Relaxed point defects in In2SnO5 (Cmc21)

Each is one defect in a periodic cell, named by the atoms that it adds and removes. Nearby atoms may have rearranged, and its site needn't be the most stable one. Unless it was free, the lattice is the bulk crystal's, which may come from another functional.

O in place of one In atom (In19O51Sn10, charge -2, atomic moments summing to 0.9 μB), loosely relaxed in r2SCAN:
80
Lattice="0 0 -10.6093 0 10.6736 0 9.9744 5.3368 0" pbc="T T T"
O 0.017 3.467 -10.051
Sn 6.01 3.897 -9.984
O 5.972 8.656 -9.979
Sn 0.027 9.244 -9.973
Sn 4.015 9.228 -9.973
O 4.047 3.318 -9.944
Sn 1.991 3.873 -9.922
Sn 8.016 9.234 -9.945
O 7.988 13.99 -9.856
O 2.039 8.63 -9.84
O 2.034 5.825 -9.406
O 5.976 5.816 -9.399
O 4.087 11.153 -9.402
O 7.976 11.191 -9.433
O 0.121 0.382 -9.28
O 2.158 3.033 -8.064
O 0.023 8.176 -8.06
O 4.059 8.254 -8.062
O 7.819 8.455 -8.083
O 5.987 13.593 -8.065
In 2.056 7.316 -7.988
In 6.054 7.332 -7.974
In 3.987 12.68 -7.993
In 7.983 12.664 -7.996
O 8.36 5.934 -6.985
O 9.611 5.862 -6.553
O 1.96 5.895 -6.484
O 5.67 5.929 -6.478
O 4.058 11.238 -6.498
O 8.044 11.243 -6.495
In 1.963 3.842 -6.09
In 5.986 3.926 -6.054
In 0.033 9.112 -6.065
In 8.059 9.193 -6.092
O 2.052 8.506 -6.035
In 4.051 9.225 -6.02
O 7.971 13.839 -5.996
O 4.013 3.162 -5.933
O 6.034 8.5 -5.914
O 0.015 3.187 -5.752
Sn 4.016 12.136 -4.652
Sn 7.992 12.103 -4.656
Sn 0.003 1.524 -4.577
Sn 2.017 6.754 -4.648
Sn 5.982 6.802 -4.637
O 0.024 7.367 -4.578
O 2.02 1.939 -4.539
O 3.982 7.355 -4.505
O 6.016 12.667 -4.509
O 7.973 7.275 -4.441
O 0.135 10.219 -4.229
O 2.041 4.826 -4.109
O 6.073 4.861 -4.112
O 4.008 10.201 -4.098
O 7.982 10.175 -4.114
O 4.008 2.449 -2.764
O 1.977 7.782 -2.777
O 8.04 13.138 -2.787
O 0.03 2.436 -2.699
In 1.998 3.334 -2.652
In 6.011 3.355 -2.689
O 5.978 7.791 -2.749
In 3.989 8.694 -2.67
In 8.011 8.672 -2.655
In 0.027 8.761 -2.708
O 2.103 4.78 -1.18
O 6.037 4.803 -1.207
O 3.928 10.138 -1.193
O 7.918 10.131 -1.2
O 9.941 15.514 -1.224
O 6.031 12.856 -0.764
O 2.03 2.172 -0.693
In 2.006 6.78 -0.713
In 5.999 6.819 -0.711
O 0.029 7.549 -0.705
O 3.981 7.511 -0.749
O 7.996 7.51 -0.698
In 8.018 12.137 -0.735
In 4.02 12.152 -0.711
In 0.024 1.486 -0.446

Sn in place of one O atom (In20O49Sn11, charge +2), loosely relaxed in r2SCAN:
80
Lattice="0 0 -10.6093 0 10.6736 0 9.9744 5.3368 0" pbc="T T T"
Sn 1.979 3.848 -9.971
Sn 5.998 3.912 -9.996
Sn 4 9.148 -10.026
Sn 7.937 9.247 -9.999
O 1.994 8.648 -9.857
O 9.944 8.59 -9.859
O 5.96 8.652 -9.893
O 7.952 13.975 -9.87
Sn 9.909 14.675 -9.945
O 3.99 3.327 -9.836
O 1.89 5.764 -9.398
O 5.979 5.833 -9.437
O 7.851 11.156 -9.422
O 3.804 11.13 -9.332
O 1.981 2.687 -8.095
In 9.778 7.336 -8.055
O 3.968 8.26 -8.071
O 7.897 8.279 -8.098
O 6.043 13.651 -8.064
In 1.969 7.289 -7.997
In 5.94 7.314 -7.997
In 7.994 12.66 -7.998
In 4.154 12.808 -7.993
O 9.963 13.558 -8.03
Sn 2.059 10.672 -7.917
O 0.114 0.534 -6.556
O 3.739 11.217 -6.574
O 2.046 5.885 -6.495
O 6.01 5.909 -6.49
O 7.942 11.246 -6.501
In 1.955 3.869 -6.051
O 9.934 8.465 -6.101
O 3.978 3.15 -6.043
In 5.981 3.914 -5.994
O 1.988 8.516 -6.017
O 5.982 8.491 -6.019
In 4.022 9.148 -5.954
In 7.953 9.245 -6.032
O 7.94 13.828 -5.989
In 9.915 14.488 -5.965
Sn 9.953 6.816 -4.672
Sn 7.946 12.131 -4.657
O 1.966 2.037 -4.587
Sn 1.975 6.779 -4.649
Sn 5.983 6.791 -4.649
O 7.976 7.365 -4.573
Sn 3.946 12.15 -4.647
O 5.934 12.684 -4.575
O 3.974 7.356 -4.537
O 9.956 12.698 -4.549
O 1.921 4.852 -4.13
O 5.941 4.872 -4.086
O 4.005 10.224 -4.122
O 7.942 10.21 -4.118
O 9.942 15.567 -4.122
O 3.947 2.439 -2.771
O 1.965 7.79 -2.77
O 5.972 7.799 -2.779
O 9.962 7.817 -2.799
O 7.954 13.122 -2.778
In 5.957 3.338 -2.69
In 1.981 3.382 -2.697
In 3.96 8.69 -2.688
In 7.949 8.725 -2.699
In 9.948 14.054 -2.673
O 2.006 4.768 -1.181
O 5.987 4.777 -1.217
O 4.059 10.129 -1.183
O 8.124 10.143 -1.204
O 0.002 10.208 -1.199
In 5.963 6.782 -0.767
In 9.935 6.866 -0.827
O 1.975 2.159 -0.69
In 1.926 6.78 -0.724
O 3.949 7.488 -0.745
O 7.947 7.536 -0.724
In 3.967 12.137 -0.736
In 7.97 12.153 -0.731
O 5.948 12.845 -0.709
O 9.95 12.95 -0.693

Sn in place of one O atom (In20O49Sn11, charge +4), relaxed in r2SCAN:
80
Lattice="0 0 -10.6093 0 10.6736 0 9.9744 5.3368 0" pbc="T T T"
Sn 0.041 9.371 -10.145
O 0.037 3.363 -9.954
Sn 2.034 3.944 -10.012
Sn 8.038 9.196 -9.974
Sn 6.099 3.845 -9.853
Sn 3.959 9.237 -9.917
O 4.033 3.377 -9.82
O 1.911 8.723 -9.669
O 1.828 5.867 -9.457
O 8.189 13.993 -9.535
O 5.943 5.831 -9.431
O 9.967 5.885 -9.45
O 6.024 9.165 -9.411
O 4.195 11.203 -9.29
O 7.914 11.208 -9.301
O 1.924 3.023 -8.077
O 4.01 8.209 -8.078
O 8.059 8.24 -8.075
In 6.075 11.052 -8.124
O 5.993 13.369 -8.071
In 0.023 1.998 -7.978
In 3.823 2.188 -7.962
In 2.099 7.264 -7.971
In 6.038 7.303 -7.977
Sn 8.829 12.564 -7.951
O 7.751 11.216 -6.668
O 4.459 11.216 -6.617
O 0.202 0.601 -6.465
O 2.132 5.896 -6.457
O 6.124 5.861 -6.501
O 8.128 13.768 -6.173
In 6.072 3.845 -6.072
O 1.968 8.514 -6.11
O 6.005 8.504 -6.076
O 3.997 3.147 -6.016
O 0.025 3.182 -5.979
In 3.989 9.205 -6.019
In 8.013 9.162 -5.986
In 1.995 3.912 -5.945
In 0.055 9.32 -5.879
Sn 5.998 6.78 -4.673
Sn 4.083 12.171 -4.664
Sn 8.009 12.151 -4.675
Sn 0.04 1.524 -4.617
Sn 2.042 6.798 -4.631
O 0.034 7.375 -4.571
O 4.01 7.432 -4.578
O 6.065 12.77 -4.623
O 2.066 2.039 -4.521
O 7.986 7.405 -4.528
O 7.996 10.244 -4.154
O 3.948 10.253 -4.158
O 1.948 4.895 -4.054
O 5.952 4.863 -4.117
O 9.862 15.615 -4.05
O 4.109 2.433 -2.752
O 2.039 7.825 -2.752
O 5.965 7.785 -2.76
O 8.009 13.106 -2.784
O 0.014 2.524 -2.743
In 2.082 3.368 -2.667
In 6.049 3.389 -2.68
In 0.019 8.72 -2.707
In 7.965 8.738 -2.685
In 4.016 8.78 -2.671
O 0.111 10.242 -1.301
O 2.261 4.834 -1.215
O 8.02 10.151 -1.155
O 6.353 4.683 -1.112
O 3.936 10.163 -1.113
In 0.009 1.574 -0.76
In 5.972 6.661 -0.827
In 2.023 6.819 -0.763
In 8.028 12.147 -0.773
O 2.059 2.223 -0.701
O 0.012 7.602 -0.741
O 7.879 7.566 -0.663
In 4.054 12.19 -0.707
O 4.056 7.581 -0.598
O 6.077 12.841 -0.571

Sn in place of one O atom (In20O49Sn11, charge +6), loosely relaxed in r2SCAN:
80
Lattice="0 0 -10.6093 0 10.6736 0 9.9744 5.3368 0" pbc="T T T"
O 1.938 1.675 -10.517
Sn 4.042 9.104 -10.082
O 5.972 8.61 -9.954
Sn 7.9 9.29 -10.002
Sn 5.988 3.94 -9.942
O 7.979 13.997 -9.89
Sn 9.931 14.414 -9.942
Sn 2.014 3.799 -9.774
O 9.91 8.615 -9.809
O 4.009 3.243 -9.68
O 1.99 9.307 -9.6
O 2.033 5.784 -9.479
O 6.172 5.848 -9.415
O 4.11 11.095 -9.358
O 7.977 11.182 -9.415
Sn 2.129 11.151 -8.702
O 0.16 0.208 -8.328
O 3.954 8.173 -8.178
O 0.029 8.069 -8.121
O 1.94 2.668 -7.988
In 2.034 7.171 -7.977
In 5.925 7.291 -7.972
In 9.684 7.553 -7.963
O 7.809 8.402 -8.035
O 6.132 13.699 -8.008
In 7.992 12.605 -7.948
In 4.363 12.684 -7.852
O 3.185 11.115 -6.92
O 1.829 5.76 -6.503
O 5.878 5.922 -6.44
O 7.669 11.284 -6.407
O 1.982 8.432 -6.137
In 0.016 9.098 -6.12
In 3.927 9.238 -6.14
O 4.066 2.994 -5.953
In 2.021 3.781 -5.995
O 9.902 8.276 -5.997
O 5.904 8.522 -5.996
In 7.855 9.286 -5.956
O 8.007 13.863 -5.993
In 6.059 3.95 -5.913
Sn 1.96 6.786 -4.708
Sn 5.889 6.836 -4.618
O 0.003 7.427 -4.577
O 3.907 7.434 -4.575
Sn 7.986 12.167 -4.584
O 1.969 2.052 -4.545
Sn 3.988 12.201 -4.466
Sn 9.908 6.914 -4.441
O 7.929 7.402 -4.45
O 0.057 10.292 -4.37
O 5.982 12.733 -4.371
O 3.988 10.268 -4.288
O 2.127 4.891 -4.125
O 8.163 10.232 -4.078
O 6.016 4.921 -4.028
In 2.014 3.424 -2.765
O 1.943 7.777 -2.79
In 3.911 8.744 -2.759
O 0.065 2.506 -2.651
O 5.883 7.837 -2.743
In 0.036 8.789 -2.69
In 7.849 8.773 -2.653
O 8.06 13.223 -2.715
O 3.889 2.427 -2.612
In 6.023 3.42 -2.603
O 3.957 10.134 -1.228
O 7.968 10.187 -1.197
O 1.91 4.462 -1.059
O 5.679 4.804 -1.142
O 9.907 15.539 -1.029
In 1.984 6.53 -0.908
In 5.941 6.796 -0.748
In 9.923 6.906 -0.747
O 0.136 7.533 -0.683
O 3.843 7.477 -0.716
O 7.953 7.554 -0.741
In 4.062 12.13 -0.684
In 8.015 12.182 -0.721
O 6.005 12.9 -0.684

Sn in place of one O atom (In20O49Sn11, charge -2), loosely relaxed in r2SCAN:
80
Lattice="0 0 -10.6093 0 10.6736 0 9.9744 5.3368 0" pbc="T T T"
Sn 2.021 3.915 -9.964
Sn 5.936 3.926 -9.971
Sn 7.986 9.157 -10.047
Sn 4.026 9.26 -10.014
O 3.996 3.231 -9.887
O 0.007 3.296 -9.88
O 2.063 8.638 -9.865
O 5.998 8.66 -9.931
Sn 0.003 9.191 -9.914
O 7.912 13.964 -9.83
O 2.785 5.758 -9.586
O 0.114 0.498 -9.409
O 6.126 5.849 -9.435
O 8.116 11.076 -9.377
O 4.172 11.156 -9.4
O 2.005 2.91 -8.068
In 2.267 7.197 -8.105
O 7.977 8.219 -8.122
O 4.093 8.298 -8.077
In 0.004 1.983 -7.979
In 6.03 7.332 -7.993
In 3.966 12.656 -7.973
O 5.881 13.721 -8.012
Sn 9.888 11.16 -7.922
In 7.768 12.804 -7.835
O 9.868 5.835 -6.509
O 2.415 5.856 -6.452
O 5.931 5.935 -6.482
O 3.753 11.252 -6.478
O 7.124 11.337 -6.382
In 7.998 9.399 -6.152
O 1.999 8.469 -6.104
O 3.963 3.153 -5.966
In 1.97 3.87 -5.997
O 9.963 8.434 -5.993
O 6.036 8.531 -6.016
In 0.009 9.174 -5.979
In 4.025 9.255 -6.047
In 5.895 3.961 -5.928
O 7.917 13.944 -5.855
Sn 2.03 6.804 -4.685
Sn 9.953 6.762 -4.668
Sn 6.001 6.868 -4.663
O 4.005 7.44 -4.55
Sn 3.949 12.154 -4.632
Sn 7.878 12.164 -4.644
O 9.962 12.662 -4.626
O 1.967 2.023 -4.529
O 7.988 7.346 -4.526
O 5.908 12.786 -4.413
O 8.163 10.236 -4.163
O 1.934 4.884 -4.086
O 0.127 10.18 -4.08
O 4.113 10.233 -4.113
O 5.945 4.957 -4.036
O 9.971 7.742 -2.756
O 1.998 7.778 -2.797
O 6.013 7.85 -2.78
O 7.988 13.13 -2.759
O 3.925 2.487 -2.731
In 1.945 3.365 -2.663
In 5.955 3.382 -2.656
In 0.009 8.653 -2.666
In 4.003 8.731 -2.704
In 8.019 8.714 -2.742
O 1.699 4.797 -1.183
O 5.777 4.813 -1.19
O 7.889 10.139 -1.229
O 3.858 10.178 -1.222
O 9.862 15.411 -1.156
In 2.07 6.785 -0.759
In 5.998 6.819 -0.766
O 8.003 7.499 -0.767
O 4.032 7.585 -0.817
In 0.031 1.428 -0.733
O 2.001 2.197 -0.703
O 0.042 7.472 -0.716
In 8.002 12.144 -0.706
In 4.001 12.168 -0.723
O 6.011 12.863 -0.74

Sn in place of one O atom (In20O49Sn11, charge +3, atomic moments summing to 0.7 μB), loosely relaxed in r2SCAN:
80
Lattice="0 0 -10.6093 0 10.6736 0 9.9744 5.3368 0" pbc="T T T"
Sn 1.988 3.838 -9.967
Sn 6 3.904 -9.997
Sn 4.014 9.136 -10.033
Sn 7.94 9.236 -9.993
Sn 9.945 14.472 -9.978
O 2.002 8.615 -9.865
O 5.971 8.641 -9.892
O 7.965 13.964 -9.878
O 3.99 3.306 -9.835
O 9.947 8.544 -9.836
O 1.878 5.757 -9.412
O 5.984 5.824 -9.435
O 7.866 11.15 -9.43
O 3.756 11.111 -9.321
O 1.987 2.718 -8.075
O 3.968 8.264 -8.087
O 7.896 8.299 -8.075
O 9.963 13.548 -8.06
O 6.045 13.64 -8.071
In 1.99 7.267 -7.999
In 5.942 7.309 -7.998
Sn 1.997 10.728 -7.989
In 7.982 12.644 -7.995
In 4.158 12.796 -7.995
In 9.811 7.492 -7.946
O 0.146 0.57 -6.578
O 3.597 11.202 -6.615
O 2.058 5.897 -6.48
O 6.012 5.909 -6.493
O 7.955 11.252 -6.489
O 1.968 8.55 -6.077
O 3.99 3.125 -6.047
In 1.988 3.891 -6.013
In 5.985 3.915 -5.996
O 5.964 8.493 -6.025
O 9.938 8.523 -6.034
In 4.005 9.156 -5.977
In 7.919 9.263 -5.996
O 7.95 13.838 -6.002
In 9.91 14.512 -5.963
Sn 5.969 6.791 -4.654
Sn 9.952 6.838 -4.657
Sn 7.949 12.146 -4.651
O 1.965 2.051 -4.577
Sn 1.972 6.8 -4.644
O 7.969 7.371 -4.579
Sn 3.941 12.153 -4.649
O 5.934 12.686 -4.586
O 3.96 7.381 -4.55
O 9.961 12.726 -4.549
O 1.944 4.879 -4.106
O 5.915 4.875 -4.091
O 4.015 10.232 -4.149
O 7.914 10.232 -4.093
O 9.933 15.588 -4.107
O 3.947 2.432 -2.77
O 1.97 7.821 -2.768
O 5.97 7.792 -2.783
O 9.959 7.824 -2.795
O 7.953 13.141 -2.775
In 5.947 3.343 -2.696
In 1.988 3.381 -2.7
In 3.976 8.706 -2.699
In 7.936 8.721 -2.701
In 9.947 14.067 -2.669
O 2.029 4.741 -1.176
O 6.006 4.767 -1.215
O 4.075 10.13 -1.179
O 8.141 10.115 -1.198
O 0.023 10.196 -1.095
In 1.964 6.748 -0.76
In 5.969 6.77 -0.77
In 9.937 6.877 -0.848
O 3.962 7.487 -0.755
In 7.943 12.119 -0.757
O 1.968 2.141 -0.681
O 7.955 7.515 -0.714
In 3.962 12.135 -0.743
O 5.943 12.838 -0.703
O 9.957 12.877 -0.74

Sn in place of one O atom (In20O49Sn11, charge +5, atomic moments summing to 0.7 μB), loosely relaxed in r2SCAN:
80
Lattice="0 0 -10.6093 0 10.6736 0 9.9744 5.3368 0" pbc="T T T"
Sn 0.093 9.378 -10.169
Sn 2.054 3.925 -9.981
Sn 8.076 9.204 -9.979
O 0.06 3.338 -9.93
Sn 6.072 3.897 -9.911
Sn 3.94 9.203 -9.944
O 4.07 3.356 -9.753
O 1.913 8.69 -9.614
O 8.185 14.063 -9.639
O 1.763 5.852 -9.452
O 9.911 5.873 -9.454
O 6.03 9.071 -9.487
O 5.874 5.85 -9.447
O 4.244 11.155 -9.281
O 7.782 11.21 -9.293
O 1.97 2.983 -8.069
O 4.047 8.219 -8.081
O 8.071 8.27 -8.072
O 6.155 13.399 -8.081
In 0.043 1.991 -7.982
In 3.877 2.14 -7.963
In 2.196 7.2 -7.98
In 6.074 7.292 -7.986
In 6.003 10.74 -8.041
Sn 8.209 12.784 -7.96
O 4.442 11.196 -6.612
O 7.655 11.234 -6.629
O 0.265 0.595 -6.468
O 2.184 5.86 -6.459
O 6.18 5.9 -6.476
O 1.947 8.466 -6.162
O 6.01 8.584 -6.134
O 8.095 13.841 -6.125
O 4.028 3.126 -6.046
O 0.036 3.164 -5.99
In 6.017 3.911 -5.988
In 3.948 9.188 -6.001
In 8.046 9.172 -5.974
In 2.011 3.881 -5.95
In 0.069 9.323 -5.884
Sn 6.01 6.827 -4.658
Sn 0.058 1.518 -4.619
Sn 2.03 6.772 -4.641
O 0.024 7.386 -4.603
O 4.008 7.441 -4.601
Sn 8.008 12.149 -4.635
Sn 4.086 12.162 -4.646
O 6.066 12.788 -4.597
O 2.084 2.048 -4.531
O 7.995 7.429 -4.526
O 3.901 10.247 -4.158
O 1.924 4.879 -4.054
O 5.878 4.913 -4.078
O 8.014 10.243 -4.142
O 9.8 15.617 -4.062
O 2.029 7.797 -2.773
O 5.966 7.829 -2.763
O 8.022 13.127 -2.775
O 4.111 2.426 -2.746
O 0.042 2.517 -2.746
In 2.098 3.368 -2.653
In 6.047 3.407 -2.669
In 0.035 8.735 -2.715
In 7.996 8.744 -2.672
In 3.992 8.773 -2.676
O 0.274 10.249 -1.316
O 2.376 4.806 -1.18
O 6.411 4.739 -1.138
O 3.905 10.155 -1.114
O 8.114 10.168 -1.146
In 0.033 1.566 -0.765
In 5.977 6.709 -0.837
In 2.001 6.777 -0.782
In 8.023 12.16 -0.773
O 2.086 2.22 -0.664
O 0.018 7.612 -0.743
O 7.907 7.579 -0.679
In 4.068 12.172 -0.703
O 4.026 7.567 -0.626
O 6.07 12.888 -0.613

Sn in place of one In atom (In19O50Sn11, charge +1), loosely relaxed in r2SCAN:
80
Lattice="0 0 -10.6093 0 10.6736 0 9.9744 5.3368 0" pbc="T T T"
Sn 5.981 3.872 -9.957
Sn 0 9.218 -9.953
Sn 3.995 9.21 -9.958
O 0.001 3.259 -9.92
O 3.97 3.291 -9.876
Sn 1.999 3.897 -9.938
O 6.006 8.627 -9.876
O 1.988 8.668 -9.854
Sn 7.977 9.232 -9.938
O 7.988 14.002 -9.853
O 0.002 0.526 -9.456
O 1.943 5.824 -9.404
O 5.986 5.8 -9.396
O 3.988 11.139 -9.396
O 8.031 11.159 -9.404
O 1.978 2.915 -8.067
O 4.002 8.236 -8.074
O 0 8.266 -8.067
O 7.997 8.25 -8.067
O 5.973 13.572 -8.073
In 0.001 2 -7.956
In 1.997 7.337 -7.977
In 5.991 7.314 -7.976
In 3.983 12.652 -7.976
In 7.977 12.672 -7.977
O 0.001 0.551 -6.497
O 2.007 5.902 -6.488
O 6.011 5.894 -6.48
O 3.968 11.232 -6.48
O 7.975 11.237 -6.488
O 0.002 3.157 -5.991
O 3.981 3.153 -6.002
In 1.997 3.897 -6.007
In 5.978 3.882 -6.012
O 2.002 8.501 -6.01
O 5.997 8.49 -6.004
In 0 9.212 -6.013
In 4 9.22 -6.013
In 7.981 9.231 -6.007
O 7.974 13.835 -6.01
Sn 0.002 1.445 -4.654
Sn 1.997 6.802 -4.652
Sn 7.98 12.135 -4.652
Sn 5.992 6.786 -4.643
Sn 3.985 12.123 -4.643
O 1.979 2.03 -4.518
O 0.001 7.371 -4.55
O 3.998 7.36 -4.532
O 7.998 7.365 -4.518
O 5.979 12.696 -4.532
O 1.974 4.875 -4.085
O 5.978 4.862 -4.086
O 0.001 10.203 -4.092
O 3.995 10.2 -4.087
O 8.001 10.209 -4.084
O 1.992 7.779 -2.754
O 7.984 13.114 -2.755
O 0.002 2.382 -2.661
O 3.978 2.427 -2.735
In 5.982 3.343 -2.673
In 2.005 3.355 -2.682
O 5.998 7.763 -2.735
In 0 8.698 -2.682
In 3.995 8.681 -2.674
In 7.972 8.689 -2.681
O 1.987 4.754 -1.17
O 5.983 4.767 -1.179
O 3.996 10.105 -1.18
O 7.992 10.09 -1.17
O 9.973 15.538 -1.188
Sn 0.001 1.478 -0.69
O 1.945 2.113 -0.694
In 1.988 6.788 -0.725
In 5.978 6.773 -0.711
O 8.032 7.449 -0.693
O 3.982 7.503 -0.695
O 0.001 7.572 -0.731
In 3.998 12.111 -0.711
In 7.989 12.123 -0.725
O 5.994 12.839 -0.694

In in place of one O atom (In21O49Sn10, charge +1), loosely relaxed in r2SCAN:
80
Lattice="0 0 -10.6093 0 10.6736 0 9.9744 5.3368 0" pbc="T T T"
Sn 1.988 3.865 -9.972
Sn 5.991 3.88 -9.995
Sn 4.004 9.142 -10.014
Sn 7.943 9.215 -9.995
Sn 9.881 14.726 -9.957
O 9.948 8.524 -9.855
O 5.97 8.626 -9.893
O 7.933 13.921 -9.886
O 3.993 3.31 -9.847
O 2.007 8.636 -9.83
O 1.951 5.78 -9.411
O 6.026 5.807 -9.433
O 3.881 11.116 -9.356
O 8.012 11.118 -9.411
O 1.992 2.876 -8.073
O 3.985 8.238 -8.068
O 7.916 8.266 -8.086
O 6.031 13.625 -8.06
In 1.958 7.299 -8.001
In 5.954 7.296 -7.995
In 9.875 7.45 -7.96
In 2.003 10.684 -8.005
In 7.99 12.639 -7.998
In 4.114 12.775 -7.985
O 9.949 13.512 -7.989
O 9.826 5.915 -6.567
O 3.8 11.22 -6.556
O 2.001 5.91 -6.492
O 5.951 5.898 -6.486
O 7.869 11.246 -6.49
O 3.991 3.153 -6.03
In 1.995 3.903 -6.031
In 5.987 3.9 -5.993
O 1.995 8.539 -6.018
O 5.984 8.485 -6.011
O 9.946 8.534 -6.042
In 4.02 9.176 -5.981
In 7.938 9.254 -6.011
O 7.941 13.83 -5.973
In 9.919 14.519 -6.013
Sn 1.974 6.808 -4.659
Sn 9.937 6.815 -4.682
Sn 3.95 12.13 -4.661
Sn 7.947 12.141 -4.652
O 1.959 2.034 -4.609
Sn 5.97 6.785 -4.649
O 7.96 7.376 -4.55
O 9.955 12.701 -4.559
O 3.977 7.366 -4.548
O 5.937 12.681 -4.544
O 0.02 10.227 -4.153
O 2.014 4.88 -4.116
O 5.971 4.868 -4.079
O 4.015 10.211 -4.112
O 7.974 10.222 -4.101
O 3.934 2.427 -2.773
O 1.97 7.782 -2.775
O 5.965 7.782 -2.768
O 9.967 7.836 -2.815
O 7.965 13.123 -2.774
In 5.958 3.32 -2.69
In 1.99 3.386 -2.706
In 3.961 8.679 -2.691
In 7.937 8.718 -2.703
In 9.957 14.053 -2.701
O 0.009 10.217 -1.264
O 1.891 4.773 -1.184
O 5.945 4.757 -1.213
O 3.981 10.103 -1.186
O 8.002 10.126 -1.2
In 9.955 6.86 -0.864
In 5.966 6.762 -0.763
O 1.987 2.162 -0.684
In 1.927 6.802 -0.715
O 3.96 7.472 -0.743
O 7.96 7.511 -0.731
In 3.974 12.11 -0.737
In 7.995 12.143 -0.722
O 5.954 12.814 -0.729
O 9.958 12.965 -0.716

In in place of one O atom (In21O49Sn10, charge +3), loosely relaxed in r2SCAN:
80
Lattice="0 0 -10.6093 0 10.6736 0 9.9744 5.3368 0" pbc="T T T"
Sn 1.983 3.874 -9.968
Sn 5.976 3.896 -10.003
Sn 4.041 9.162 -9.998
Sn 7.951 9.228 -10.009
O 3.98 3.304 -9.854
O 9.949 8.55 -9.869
O 5.992 8.634 -9.904
O 7.953 13.968 -9.91
Sn 9.925 14.485 -9.924
O 2.01 8.892 -9.561
O 2.076 5.823 -9.467
O 6.139 5.812 -9.442
O 8.063 11.135 -9.43
O 3.741 11.103 -9.303
O 1.989 2.932 -8.066
O 4.032 8.211 -8.087
O 7.94 8.266 -8.084
O 9.917 13.494 -8.062
O 6.009 13.604 -8.086
In 2.009 7.257 -7.991
In 5.98 7.288 -7.999
In 9.881 7.467 -7.976
In 1.916 10.656 -8.043
In 7.953 12.615 -7.986
In 4.082 12.795 -7.994
O 0.183 0.518 -6.588
O 3.54 11.182 -6.632
O 1.845 5.908 -6.465
O 5.823 5.878 -6.498
O 7.752 11.236 -6.477
O 1.977 8.625 -6.208
O 4.001 3.103 -6.035
In 1.999 3.897 -6.01
In 5.994 3.891 -5.994
O 5.99 8.474 -6.008
O 9.952 8.486 -6.045
In 4.031 9.17 -6.016
In 7.951 9.244 -6.012
O 7.953 13.816 -5.996
In 9.909 14.489 -5.952
Sn 5.957 6.777 -4.665
Sn 9.958 6.813 -4.68
Sn 3.936 12.136 -4.669
O 1.966 2.051 -4.572
Sn 1.966 6.795 -4.639
O 7.968 7.344 -4.601
O 3.938 7.409 -4.585
Sn 7.944 12.132 -4.642
O 9.971 12.743 -4.555
O 5.94 12.681 -4.541
O 4.052 10.223 -4.166
O 2.126 4.881 -4.095
O 6.057 4.864 -4.09
O 8.111 10.219 -4.107
O 9.958 15.574 -4.089
O 3.948 2.412 -2.769
O 1.974 7.819 -2.77
O 5.953 7.776 -2.789
O 9.96 7.807 -2.812
In 5.947 3.337 -2.687
In 2.003 3.355 -2.711
In 3.985 8.726 -2.705
In 7.936 8.712 -2.718
O 7.981 13.131 -2.744
In 9.952 14.092 -2.635
O 1.768 4.723 -1.201
O 5.778 4.777 -1.215
O 4.017 10.127 -1.17
O 7.905 10.125 -1.218
O 9.951 15.551 -1.035
In 9.965 6.904 -0.867
In 1.994 6.711 -0.831
In 5.978 6.777 -0.766
O 1.987 2.155 -0.682
O 3.929 7.521 -0.712
O 7.975 7.514 -0.749
O 0.063 7.578 -0.691
In 3.971 12.133 -0.733
In 7.976 12.127 -0.741
O 5.959 12.834 -0.692

In in place of one O atom (In21O49Sn10, charge +5), loosely relaxed in r2SCAN:
80
Lattice="0 0 -10.6093 0 10.6736 0 9.9744 5.3368 0" pbc="T T T"
Sn 2.156 3.918 -9.971
Sn 7.818 9.257 -9.971
O 4.046 3.317 -9.864
Sn 6.057 3.874 -9.913
O 5.928 8.654 -9.863
Sn 3.918 9.209 -9.913
O 1.891 8.571 -9.821
O 8.086 13.911 -9.823
Sn 0.002 9.345 -9.685
O 1.93 5.794 -9.409
O 5.942 5.798 -9.36
O 9.968 5.961 -9.406
O 4.022 11.134 -9.359
O 8.042 11.135 -9.409
O 1.825 2.974 -8.186
O 8.146 8.314 -8.185
In 5.979 7.307 -7.955
O 3.957 8.223 -8.047
In 3.991 12.644 -7.955
O 6.015 13.561 -8.048
In 1.999 7.274 -7.913
O 0.001 8.231 -7.945
In 7.975 12.614 -7.913
In 9.972 7.265 -7.843
O 6.216 5.88 -6.483
O 3.765 11.217 -6.482
O 0.013 0.514 -6.406
O 2.117 5.851 -6.404
O 7.86 11.19 -6.403
O 3.925 3.15 -6.061
O 6.046 8.486 -6.061
In 1.957 3.867 -5.98
In 5.951 3.888 -6.02
O 9.972 8.457 -5.951
In 4.021 9.223 -6.02
In 8.014 9.205 -5.98
O 1.971 8.468 -5.945
In 0.001 9.203 -5.923
O 8.003 13.807 -5.946
Sn 5.993 6.752 -4.662
Sn 3.981 12.089 -4.663
Sn 0 1.429 -4.596
Sn 2.078 6.843 -4.638
O 4.049 7.39 -4.581
Sn 7.898 12.181 -4.638
O 5.926 12.728 -4.581
O 1.999 2.041 -4.477
O 7.975 7.379 -4.48
O 0.001 7.167 -4.336
O 5.766 4.855 -4.09
O 4.203 10.191 -4.09
O 9.965 15.536 -3.995
O 1.664 4.908 -3.913
O 8.309 10.247 -3.912
O 2.075 7.777 -2.761
O 7.902 13.115 -2.762
O 0 2.421 -2.702
O 4.013 2.372 -2.681
In 5.969 3.379 -2.657
O 5.963 7.712 -2.683
In 0.002 8.668 -2.651
In 4.009 8.715 -2.657
In 2.104 3.194 -2.63
In 0.002 5.41 -2.647
In 7.874 8.531 -2.631
O 1.702 4.757 -1.228
O 0.001 7.022 -1.234
O 8.276 10.095 -1.227
O 6.178 4.768 -1.138
O 3.803 10.102 -1.137
O 0.008 9.914 -1.016
In 0.001 1.278 -0.841
In 5.958 6.752 -0.658
In 2.033 6.854 -0.665
In 4.02 12.087 -0.657
In 7.943 12.192 -0.666
O 1.906 2.221 -0.575
O 3.983 7.507 -0.636
O 8.071 7.56 -0.576
O 5.993 12.847 -0.636
